Relaxed crystal structures

BaNi2Zn (Pmma), relaxed in r2SCAN:
{"group": "Pmma", "cell": {"a": 5.134, "b": 4.035, "c": 7.819}, "sites": [["Ba", "2e", 0.25, 0, 0.3185], ["Ni", "2b", 0, 0.5, 0], ["Ni", "2e", 0.25, 0, 0.9413], ["Zn", "2f", 0.25, 0.5, 0.7429]]}

SrNi2Cd (Pmma), relaxed in r2SCAN:
{"group": "Pmma", "cell": {"a": 5.124, "b": 4.058, "c": 7.56}, "sites": [["Sr", "2e", 0.25, 0, 0.3009], ["Ni", "2b", 0, 0.5, 0], ["Ni", "2e", 0.25, 0, 0.9306], ["Cd", "2f", 0.25, 0.5, 0.692]]}

SrNi2Cd (Pmma), relaxed in PBEsol:
{"group": "Pmma", "cell": {"a": 5.067, "b": 4.039, "c": 7.422}, "sites": [["Sr", "2e", 0.25, 0, 0.2998], ["Ni", "2b", 0, 0.5, 0], ["Ni", "2e", 0.25, 0, 0.9278], ["Cd", "2f", 0.25, 0.5, 0.6853]]}

RaNi2Zn (Pmma), relaxed in r2SCAN:
{"group": "Pmma", "cell": {"a": 5.156, "b": 4.078, "c": 8.252}, "sites": [["Ra", "2e", 0.25, 0, 0.3149], ["Ni", "2b", 0, 0.5, 0], ["Ni", "2e", 0.25, 0, 0.9489], ["Zn", "2f", 0.25, 0.5, 0.7588]]}

BaNi2Cd (Pmma), relaxed in r2SCAN:
{"group": "Pmma", "cell": {"a": 5.251, "b": 4.117, "c": 8.035}, "sites": [["Ba", "2e", 0.25, 0, 0.3105], ["Ni", "2b", 0, 0.5, 0], ["Ni", "2e", 0.25, 0, 0.9535], ["Cd", "2f", 0.25, 0.5, 0.7225]]}

SrNi2Zn (Pmma), relaxed in r2SCAN:
{"group": "Pmma", "cell": {"a": 5.069, "b": 3.971, "c": 7.31}, "sites": [["Sr", "2e", 0.25, 0, 0.3136], ["Ni", "2b", 0, 0.5, 0], ["Ni", "2e", 0.25, 0, 0.9202], ["Zn", "2f", 0.25, 0.5, 0.7163]]}

SrMgNi2 (Pmma), relaxed in r2SCAN:
{"group": "Pmma", "cell": {"a": 5.219, "b": 4.053, "c": 7.617}, "sites": [["Sr", "2e", 0.25, 0, 0.2911], ["Ni", "2b", 0, 0.5, 0], ["Ni", "2e", 0.25, 0, 0.9285], ["Mg", "2f", 0.25, 0.5, 0.7042]]}

BaMgNi2 (Pmma), relaxed in r2SCAN:
{"group": "Pmma", "cell": {"a": 5.354, "b": 4.098, "c": 8.024}, "sites": [["Ba", "2e", 0.25, 0, 0.3039], ["Ni", "2b", 0, 0.5, 0], ["Ni", "2e", 0.25, 0, 0.95], ["Mg", "2f", 0.25, 0.5, 0.7333]]}
